Relaxed structures from a DFT study of gaseous TiCl3(NH3); name: amminetrichlorotitanium

They can include metastable forms and fragments. An ion may have rearranged or come apart. Learned potentials proposed many of the starting structures.

The neutral form of TiCl3(NH3) (3 Cl, 3 H, 1 N and 1 Ti atoms, doublet), relaxed in ωB97X-D3(BJ):
8
pbc="F F F"
Ti -0.437 1.021 0.146
Cl 1.172 2.261 -0.764
Cl -0.764 0.822 2.354
Cl -2.303 0.556 -1.02
N 0.484 -0.915 -0.144
H -0.17 -1.621 0.185
H 1.352 -1.027 0.37
H 0.666 -1.098 -1.127

The cation of TiCl3(NH3) (3 Cl, 3 H, 1 N and 1 Ti atoms, charge +1, singlet), relaxed in ωB97X-D3(BJ):
8
pbc="F F F"
Ti -0.491 0.864 0.164
Cl 0.839 2.35 -0.553
Cl -0.785 0.887 2.263
Cl -2.269 0.659 -0.97
N 0.537 -0.945 -0.179
H -0.004 -1.755 0.13
H 1.43 -0.976 0.317
H 0.742 -1.084 -1.171

The anion of TiCl3(NH3) (3 Cl, 3 H, 1 N and 1 Ti atoms, charge -1, triplet), relaxed in ωB97X-D3(BJ):
8
pbc="F F F"
Ti 1.082 -0.48 -0.041
Cl 1.472 -0.189 2.32
Cl 1.947 1.152 -1.59
Cl 0.336 -2.617 -0.863
N -0.981 0.43 0.033
H -1.667 -0.244 -0.285
H -1.184 0.7 0.989
H -1.004 1.249 -0.564
